Relaxed structures from a DFT study of these cases:
- a 2-atom Mo cluster on monolayer 1T-PtSe2
- a single Mo adatom on monolayer 1T-PtSe2
- a 3-atom Mo cluster on monolayer 1T-PtSe2
- a 4-atom Mo cluster on monolayer 1T-PtSe2
- a 5-atom Mo cluster on monolayer 1T-PtSe2
- a 6-atom Mo cluster on monolayer 1T-PtSe2

They can include metastable forms and reference structures, such as a clean host or a free molecule. Learned potentials proposed many of the starting structures, and made any amorphous part.

A slab (Mo6Pt16Se32), relaxed in r2SCAN+rVV10:
54
Lattice="14.7368 0 0 7.3684 12.7624 0 0 0 21.2" pbc="T T F"
Se 14.424 1.995 1.661
Se 9.231 11.651 1.824
Se 20.087 11.622 1.888
Se 10.96 2.083 1.98
Se 9.198 5.316 2.046
Se 12.89 5.325 1.966
Se 7.35 8.484 2.009
Se 11.075 8.509 1.985
Se 14.74 8.55 2.001
Se 18.384 8.495 2.037
Se 13.008 11.668 1.962
Se 16.561 11.652 2.01
Se 7.336 2.14 2.077
Se 3.756 2.247 2.058
Se 16.679 5.316 2.126
Se 5.551 5.32 2.16
Pt 22.016 12.687 3.069
Pt 16.475 3.123 3.243
Pt 12.837 3.17 3.237
Pt 11.089 12.747 3.185
Pt 11.069 6.389 3.324
Pt 14.749 6.41 3.311
Pt 9.216 9.584 3.272
Pt 12.907 9.578 3.334
Pt 20.234 9.568 3.318
Pt 18.374 12.737 3.338
Pt 9.205 3.189 3.374
Pt 7.401 6.407 3.414
Pt 16.564 9.563 3.371
Pt 14.754 12.756 3.374
Pt 5.58 3.228 3.498
Pt 3.73 6.425 3.483
Se 1.756 0.904 4.279
Se 14.664 4.233 4.506
Se 12.982 1.063 4.599
Se 7.378 10.683 4.569
Se 11.03 10.683 4.591
Se 5.449 1.049 4.739
Se 9.213 1.067 4.707
Se 11.079 4.261 4.662
Se 12.899 7.446 4.656
Se 9.264 7.5 4.665
Se 16.545 7.452 4.719
Se 14.732 10.629 4.691
Se 18.419 10.626 4.679
Se 7.458 4.294 4.789
Se 5.593 7.527 4.755
Se 4.107 4.471 5.091
Mo 2.135 3.05 5.951
Mo 1.861 0.686 6.697
Mo 14.53 1.764 6.737
Mo 14.977 3.939 6.952
Mo 4.22 1.537 7.053
Mo 4.077 3.629 7.496

A slab (Mo6Pt16Se32), relaxed in r2SCAN+rVV10:
54
Lattice="14.7368 0 0 7.3684 12.7624 0 0 0 21.2" pbc="T T F"
Se 3.695 2.137 1.922
Se 7.352 2.134 1.915
Se 5.519 5.6 1.882
Se 9.093 11.626 1.92
Se 12.895 11.56 1.927
Se 16.695 11.623 1.913
Se 11.056 2.157 1.99
Se 14.733 2.157 1.997
Se 9.197 5.387 2.035
Se 16.592 5.384 2.046
Se 7.374 8.47 2.002
Se 18.425 8.461 2.001
Se 20.271 11.682 1.96
Se 12.896 5.365 2.072
Se 11.047 8.542 2.119
Se 14.758 8.527 2.114
Pt 5.526 3.248 3.18
Pt 10.978 12.701 3.157
Pt 14.812 12.697 3.153
Pt 1.853 3.207 3.298
Pt 9.197 3.209 3.285
Pt 12.893 3.207 3.346
Pt 5.527 9.572 3.306
Pt 18.459 12.75 3.296
Pt 22.068 12.751 3.305
Pt 3.7 6.405 3.394
Pt 7.352 6.411 3.381
Pt 11.045 6.407 3.408
Pt 14.745 6.403 3.415
Pt 9.155 9.574 3.374
Pt 12.898 9.58 3.443
Pt 16.638 9.57 3.37
Se 5.526 0.614 4.496
Se 1.869 1.082 4.539
Se 9.181 1.082 4.53
Se 12.892 1.073 4.66
Se 3.76 4.184 4.672
Se 7.292 4.191 4.665
Se 11.028 4.241 4.669
Se 14.753 4.241 4.681
Se 5.528 7.489 4.696
Se 9.194 7.455 4.741
Se 16.598 7.455 4.748
Se 7.322 10.65 4.661
Se 18.465 10.651 4.657
Se 12.894 7.457 4.762
Se 10.941 10.728 4.767
Se 14.844 10.723 4.758
Mo 5.531 2.419 6.035
Mo 7.899 1.447 6.638
Mo 3.135 1.431 6.655
Mo 5.521 0.08 6.89
Mo 15.148 12.11 7.042
Mo 10.625 12.104 7.065

A slab (Mo6Pt16Se32), relaxed in r2SCAN+rVV10:
54
Lattice="14.7368 0 0 7.3684 12.7624 0 0 0 21.2" pbc="T T F"
Se 7.345 8.822 1.838
Se 11.11 2.094 1.905
Se 12.945 5.321 1.875
Se 11.026 8.625 1.866
Se 12.861 11.681 1.947
Se 9.193 11.829 1.9
Se 7.311 2.095 2.046
Se 14.81 2.121 1.979
Se 3.682 2.176 2.028
Se 9.069 5.282 2.023
Se 14.762 8.512 1.98
Se 16.613 11.671 2.002
Se 20.288 11.709 2.026
Se 16.639 5.333 2.061
Se 18.461 8.489 2.08
Se 5.558 5.252 2.189
Pt 11.04 6.391 3.143
Pt 12.922 3.227 3.236
Pt 9.215 9.698 3.234
Pt 0.021 0.031 3.34
Pt 3.673 0.008 3.287
Pt 9.177 3.138 3.316
Pt 14.74 6.387 3.298
Pt 7.35 6.509 3.298
Pt 12.878 9.569 3.273
Pt 14.704 12.698 3.311
Pt 18.443 12.757 3.33
Pt 1.857 3.2 3.365
Pt 3.697 6.365 3.445
Pt 16.587 9.559 3.354
Pt 20.284 9.64 3.379
Pt 5.509 3.106 3.477
Se 11.035 4.275 4.48
Se 12.835 7.415 4.547
Se 9.254 7.515 4.518
Se 9.214 0.971 4.601
Se 14.707 4.271 4.638
Se 14.712 10.591 4.646
Se 11.057 10.65 4.605
Se 5.497 0.916 4.701
Se 1.859 1.063 4.664
Se 12.817 1.185 4.714
Se 16.54 7.448 4.695
Se 5.555 7.5 4.742
Se 7.408 10.687 4.662
Se 18.404 10.656 4.715
Se 3.681 4.236 4.773
Se 7.44 3.625 5.096
Mo 7.263 5.869 5.935
Mo 11.389 2.404 6.802
Mo 10.877 4.841 6.88
Mo 9.043 6.539 6.907
Mo 9.562 1.346 7.07
Mo 8.91 3.647 7.165

A slab (Mo6Pt16Se32), relaxed in r2SCAN+rVV10:
54
Lattice="14.7368 0 0 7.3684 12.7624 0 0 0 21.2" pbc="T T F"
Se 12.891 5.203 1.789
Se 10.952 8.562 1.79
Se 14.841 8.568 1.797
Se 9.015 5.205 1.94
Se 16.769 5.212 1.927
Se 12.899 11.916 1.927
Se 3.711 2.143 2.04
Se 7.352 2.15 2.053
Se 11.023 2.112 2.081
Se 14.761 2.109 2.069
Se 5.538 5.292 2.054
Se 7.341 8.491 2.08
Se 18.448 8.493 2.071
Se 9.207 11.729 2.069
Se 16.579 11.73 2.071
Se 20.259 11.697 2.102
Pt 10.988 6.344 3.02
Pt 14.799 6.343 3.018
Pt 12.893 9.644 3.019
Pt 0.004 0.002 3.419
Pt 3.694 0.037 3.38
Pt 7.355 0.032 3.383
Pt 11.047 0.001 3.426
Pt 1.879 3.18 3.38
Pt 5.53 3.193 3.391
Pt 9.176 3.186 3.396
Pt 12.897 3.208 3.354
Pt 3.705 6.354 3.383
Pt 7.347 6.354 3.396
Pt 5.524 9.566 3.425
Pt 9.227 9.565 3.354
Pt 16.567 9.565 3.354
Se 12.891 7.442 4.149
Se 14.733 4.369 4.638
Se 16.467 7.393 4.647
Se 11.15 10.574 4.638
Se 14.636 10.564 4.647
Se 1.847 1.066 4.746
Se 5.523 1.067 4.73
Se 12.899 1.096 4.732
Se 7.36 4.25 4.739
Se 3.685 4.251 4.73
Se 11.069 4.377 4.653
Se 9.325 7.398 4.652
Se 7.398 10.623 4.733
Se 18.389 10.616 4.732
Se 9.202 1.063 4.753
Se 5.521 7.438 4.753
Mo 11.463 6.617 5.943
Mo 14.324 6.611 5.928
Mo 12.888 9.1 5.928
Mo 12.908 6.039 7.881
Mo 11.685 8.16 7.883
Mo 14.12 8.156 7.86

A slab (Mo6Pt16Se32), relaxed in r2SCAN+rVV10:
54
Lattice="14.7368 0 0 7.3684 12.7624 0 0 0 21.2" pbc="T T F"
Se 14.429 2.004 1.668
Se 9.233 11.653 1.827
Se 20.088 11.616 1.883
Se 10.956 2.091 1.977
Se 12.889 5.327 1.967
Se 7.354 8.479 2.011
Se 11.072 8.503 1.97
Se 14.752 8.535 1.974
Se 18.402 8.468 2.034
Se 12.998 11.686 1.951
Se 16.541 11.678 1.999
Se 7.331 2.147 2.086
Se 3.753 2.249 2.077
Se 9.193 5.313 2.054
Se 16.68 5.307 2.141
Se 5.546 5.318 2.178
Pt 22.015 12.689 3.071
Pt 16.462 3.114 3.248
Pt 12.834 3.173 3.24
Pt 11.089 12.744 3.194
Pt 11.066 6.39 3.323
Pt 14.747 6.41 3.312
Pt 9.22 9.582 3.268
Pt 12.915 9.576 3.301
Pt 16.573 9.565 3.34
Pt 20.238 9.563 3.316
Pt 18.375 12.741 3.327
Pt 9.203 3.189 3.382
Pt 7.399 6.406 3.424
Pt 14.749 12.758 3.375
Pt 5.577 3.228 3.517
Pt 3.728 6.422 3.501
Se 1.758 0.892 4.292
Se 14.655 4.242 4.518
Se 12.982 1.066 4.601
Se 12.899 7.458 4.638
Se 7.379 10.684 4.565
Se 11.045 10.668 4.577
Se 5.462 1.039 4.747
Se 9.218 1.063 4.71
Se 11.079 4.263 4.666
Se 9.264 7.504 4.667
Se 16.544 7.466 4.713
Se 14.736 10.621 4.664
Se 18.415 10.627 4.662
Se 7.461 4.293 4.8
Se 5.595 7.534 4.766
Se 4.099 4.477 5.104
Mo 2.118 3.057 5.945
Mo 1.834 0.702 6.714
Mo 14.503 1.781 6.746
Mo 14.973 3.949 6.967
Mo 4.191 1.551 7.062
Mo 4.031 3.637 7.521

A slab (Mo6Pt16Se32, net moment 0.5 μB), relaxed in r2SCAN+rVV10:
54
Lattice="14.7368 0 0 7.3684 12.7624 0 0 0 21.2" pbc="T T F"
Se 14.734 2.011 1.804
Se 12.794 5.374 1.806
Se 16.676 5.374 1.804
Se 3.876 2.018 1.92
Se 10.862 2.017 1.925
Se 14.739 8.729 1.923
Se 7.372 2.11 2.044
Se 12.912 11.708 2.039
Se 16.567 11.71 2.046
Se 5.548 5.309 2.074
Se 9.187 5.306 2.075
Se 7.368 8.509 2.106
Se 11.049 8.535 2.074
Se 18.423 8.533 2.075
Se 9.232 11.682 2.074
Se 20.24 11.684 2.076
Pt 1.909 3.149 3.026
Pt 12.827 3.152 3.032
Pt 14.735 6.46 3.028
Pt 7.369 0 3.375
Pt 14.738 0.015 3.358
Pt 5.545 3.164 3.38
Pt 9.191 3.164 3.382
Pt 7.368 6.377 3.424
Pt 11.066 6.375 3.358
Pt 18.407 6.373 3.358
Pt 9.214 9.574 3.425
Pt 12.908 9.602 3.381
Pt 16.566 9.601 3.383
Pt 20.258 9.574 3.425
Pt 11.085 12.76 3.38
Pt 18.388 12.759 3.384
Se 14.739 4.255 4.159
Se 3.576 4.205 4.648
Se 16.483 7.374 4.649
Se 5.535 1.058 4.716
Se 9.202 1.059 4.722
Se 1.837 1.176 4.651
Se 12.905 1.18 4.653
Se 7.367 4.246 4.747
Se 11.158 4.205 4.652
Se 5.498 7.428 4.734
Se 9.238 7.429 4.735
Se 12.989 7.383 4.652
Se 11.061 10.641 4.746
Se 14.736 10.646 4.718
Se 18.413 10.639 4.75
Se 7.369 10.669 4.735
Mo 16.165 3.416 5.943
Mo 14.725 5.909 5.944
Mo 13.317 3.435 5.957
Mo 14.763 2.846 7.893
Mo 13.531 4.98 7.893
Mo 15.959 4.958 7.901

A slab (Mo6Pt16Se32), relaxed in r2SCAN+rVV10:
54
Lattice="14.7368 0 0 7.3684 12.7624 0 0 0 21.2" pbc="T T F"
Se 19.881 11.685 1.046
Se 16.669 5.896 1.524
Se 17.942 8.169 1.457
Se 7.715 8.266 1.562
Se 12.892 5.38 1.701
Se 14.487 8.651 1.728
Se 16.346 11.683 1.673
Se 11.156 8.439 1.808
Se 11.177 2.031 1.928
Se 9.235 5.219 1.91
Se 7.376 2.128 1.991
Se 14.954 2.25 1.989
Se 5.543 5.28 1.95
Se 8.867 11.789 2.048
Se 12.687 11.839 2.101
Se 3.682 2.106 2.241
Pt 6.672 10.332 2.359
Mo 13.796 0.169 2.815
Pt 16.462 9.552 2.93
Pt 18.434 12.453 2.905
Pt 14.741 6.529 2.986
Pt 9.242 9.506 3.082
Pt 9.301 3.106 3.249
Pt 12.98 3.188 3.187
Pt 11.09 6.335 3.163
Pt 3.712 6.42 3.204
Pt 7.403 6.396 3.175
Pt 12.811 9.615 3.246
Pt 14.714 12.755 3.258
Pt 5.597 3.215 3.381
Pt 1.949 3.362 3.37
Pt 19.085 9.484 3.592
Pt 3.627 0.052 3.659
Se 12.93 7.422 4.447
Se 16.551 7.563 4.431
Se 9.459 0.864 4.492
Se 11.153 4.186 4.523
Se 14.763 4.509 4.49
Se 9.256 7.449 4.465
Se 5.519 7.563 4.498
Se 14.809 10.604 4.491
Mo 8.343 11.743 4.498
Se 7.498 4.283 4.597
Se 3.752 4.388 4.648
Se 10.913 10.555 4.725
Mo 20.431 11.326 4.724
Se 5.705 1.127 4.781
Mo 14.863 1.833 4.769
Mo 12.458 1.023 5.022
Se 2.174 0.782 5.746
Se 7.418 10.216 6.227
Mo 21.616 12.706 6.505
Se 19.187 12.071 6.785
Se 13.639 2.366 6.878

A slab (Mo6Pt16Se32), relaxed in PBEsol:
54
Lattice="14.8016 0 0 7.4008 12.8186 0 0 0 21.2933" pbc="T T F"
Se 4.037 2.122 1.937
Se 14.467 2.123 1.939
Se 9.251 11.745 1.925
Se 16.651 5.409 1.996
Se 7.386 8.534 2.027
Se 11.116 8.534 2.028
Se 14.828 8.557 1.994
Se 18.475 8.557 1.993
Se 13.096 11.749 1.996
Se 20.207 11.748 1.995
Se 5.593 5.332 2.117
Se 9.251 5.332 2.14
Se 12.909 5.332 2.118
Se 16.651 11.78 2.101
Se 7.461 2.126 2.151
Se 11.043 2.127 2.152
Pt 1.852 2.992 2.278
Pt 11.174 12.775 3.229
Pt 22.128 12.775 3.229
Pt 14.801 6.436 3.338
Pt 18.502 6.436 3.337
Pt 9.251 9.627 3.288
Pt 12.982 9.61 3.307
Pt 16.652 9.612 3.334
Pt 20.322 9.61 3.306
Pt 7.411 6.442 3.404
Pt 11.091 6.442 3.405
Pt 14.839 12.811 3.437
Pt 18.465 12.811 3.436
Pt 5.654 3.238 3.464
Pt 9.251 3.224 3.484
Pt 12.849 3.238 3.465
Se 1.849 0.649 4.562
Se 16.652 7.476 4.619
Se 7.387 10.675 4.573
Se 11.114 10.675 4.573
Se 5.479 1.064 4.714
Se 13.021 1.063 4.713
Se 5.549 7.523 4.66
Se 12.952 7.523 4.661
Se 9.251 7.556 4.666
Se 14.805 10.642 4.662
Se 18.499 10.642 4.662
Se 9.251 1.076 4.78
Se 3.874 4.41 4.773
Se 7.45 4.357 4.794
Se 11.051 4.357 4.794
Se 14.629 4.41 4.774
Mo 1.851 3.013 5.141
Mo 3.834 1.915 6.794
Mo 14.668 1.92 6.795
Mo 1.848 0.779 7.015
Mo 3.126 3.965 7.159
Mo 15.383 3.966 7.16

A slab (Mo6Pt16Se32), relaxed in rev-vdW-DF2:
54
Lattice="14.8747 0 0 7.4374 12.8819 0 0 0 21.3984" pbc="T T F"
Se 14.581 2.035 1.706
Se 9.326 11.758 1.845
Se 20.264 11.724 1.912
Se 11.057 2.103 2.012
Se 13.011 5.379 2.001
Se 7.42 8.559 2.039
Se 11.179 8.581 1.999
Se 14.891 8.619 2.006
Se 13.123 11.799 1.982
Se 16.727 11.778 2.022
Se 7.4 2.164 2.119
Se 3.791 2.264 2.098
Se 9.281 5.364 2.084
Se 18.57 8.545 2.065
Se 5.595 5.371 2.205
Se 16.832 5.359 2.171
Pt 22.221 12.802 3.084
Pt 11.196 12.862 3.225
Pt 16.61 3.144 3.267
Pt 12.955 3.204 3.276
Pt 14.886 6.474 3.345
Pt 9.308 9.671 3.293
Pt 13.036 9.668 3.334
Pt 20.425 9.653 3.347
Pt 9.288 3.219 3.414
Pt 11.17 6.45 3.358
Pt 16.728 9.657 3.376
Pt 14.891 12.88 3.405
Pt 18.545 12.858 3.371
Pt 5.627 3.254 3.546
Pt 3.764 6.49 3.537
Pt 7.467 6.465 3.454
Se 1.774 0.89 4.323
Se 13.11 1.07 4.63
Se 14.789 4.289 4.563
Se 7.45 10.787 4.586
Se 11.148 10.769 4.609
Se 9.3 1.075 4.748
Se 11.181 4.3 4.7
Se 13.021 7.531 4.673
Se 9.349 7.575 4.698
Se 14.876 10.727 4.697
Se 18.589 10.722 4.704
Se 5.505 1.056 4.794
Se 7.525 4.332 4.833
Se 16.697 7.539 4.752
Se 5.652 7.606 4.8
Se 4.109 4.509 5.114
Mo 2.132 3.075 5.951
Mo 1.877 0.711 6.765
Mo 14.668 1.784 6.776
Mo 15.131 3.959 7.02
Mo 4.214 1.597 7.08
Mo 4.024 3.678 7.515

A slab (Mo6Pt16Se32, net moment 0.5 μB), relaxed in PBEsol:
54
Lattice="14.8016 0 0 7.4008 12.8186 0 0 0 21.2933" pbc="T T F"
Se 14.801 1.994 1.807
Se 12.827 5.412 1.807
Se 16.773 5.411 1.808
Se 3.911 2.016 1.97
Se 10.89 2.014 1.969
Se 14.803 8.789 1.971
Se 7.402 2.113 2.109
Se 5.577 5.326 2.13
Se 9.224 5.325 2.13
Se 11.101 8.578 2.13
Se 18.502 8.576 2.13
Se 9.278 11.734 2.13
Se 20.325 11.735 2.13
Se 12.972 11.762 2.107
Se 16.632 11.763 2.11
Se 7.401 8.546 2.161
Pt 1.923 3.162 2.99
Pt 12.878 3.163 2.99
Pt 14.801 6.493 2.99
Pt 7.401 0 3.416
Pt 14.803 0.017 3.373
Pt 5.57 3.178 3.416
Pt 9.231 3.178 3.414
Pt 11.116 6.402 3.372
Pt 18.487 6.401 3.373
Pt 12.965 9.644 3.416
Pt 16.639 9.643 3.416
Pt 11.134 12.815 3.416
Pt 18.469 12.815 3.415
Pt 7.401 6.405 3.45
Pt 9.255 9.616 3.451
Pt 20.348 9.617 3.45
Se 14.802 4.273 4.069
Se 1.832 1.209 4.618
Se 12.972 1.211 4.616
Se 3.565 4.22 4.615
Se 11.235 4.22 4.616
Se 13.064 7.392 4.618
Se 16.538 7.386 4.615
Se 5.558 1.064 4.728
Se 9.245 1.065 4.728
Se 7.401 4.268 4.75
Se 5.521 7.46 4.727
Se 9.282 7.46 4.727
Se 7.401 10.718 4.727
Se 11.106 10.685 4.75
Se 14.802 10.69 4.728
Se 18.498 10.685 4.75
Mo 16.225 3.446 5.86
Mo 13.378 3.452 5.864
Mo 14.797 5.918 5.861
Mo 14.808 2.874 7.813
Mo 13.594 4.977 7.813
Mo 16.019 4.975 7.809

A slab (Mo6Pt16Se32, net moment 0.5 μB), relaxed in rev-vdW-DF2:
54
Lattice="14.8747 0 0 7.4374 12.8819 0 0 0 21.3984" pbc="T T F"
Se 14.873 2.015 1.812
Se 12.9 5.432 1.812
Se 16.845 5.431 1.811
Se 3.925 2.029 1.951
Se 10.95 2.028 1.953
Se 14.876 8.826 1.951
Se 7.44 2.126 2.08
Se 5.604 5.356 2.112
Se 9.269 5.354 2.112
Se 7.436 8.587 2.145
Se 11.155 8.618 2.11
Se 18.596 8.616 2.111
Se 9.322 11.792 2.11
Se 13.035 11.82 2.076
Se 16.716 11.821 2.08
Se 20.427 11.792 2.112
Pt 1.934 3.175 3.029
Pt 12.94 3.177 3.031
Pt 14.873 6.528 3.028
Pt 7.438 0 3.414
Pt 14.876 0.015 3.389
Pt 5.598 3.193 3.421
Pt 9.276 3.192 3.423
Pt 11.169 6.434 3.389
Pt 18.579 6.433 3.389
Pt 13.03 9.694 3.421
Pt 16.721 9.693 3.42
Pt 11.192 12.878 3.421
Pt 18.559 12.877 3.422
Pt 7.438 6.436 3.466
Pt 9.301 9.664 3.462
Pt 20.449 9.664 3.465
Se 14.875 4.294 4.139
Se 1.845 1.197 4.68
Se 13.033 1.201 4.68
Se 3.597 4.246 4.678
Se 11.275 4.245 4.681
Se 13.116 7.441 4.68
Se 16.632 7.433 4.676
Se 5.589 1.068 4.761
Se 9.287 1.068 4.764
Se 7.437 4.285 4.791
Se 5.548 7.497 4.775
Se 9.328 7.499 4.775
Se 11.164 10.739 4.788
Se 14.875 10.747 4.761
Se 18.585 10.739 4.79
Se 7.439 10.769 4.775
Mo 16.305 3.456 5.944
Mo 14.865 5.951 5.943
Mo 13.448 3.47 5.953
Mo 14.895 2.877 7.897
Mo 13.658 5.021 7.896
Mo 16.098 5 7.91
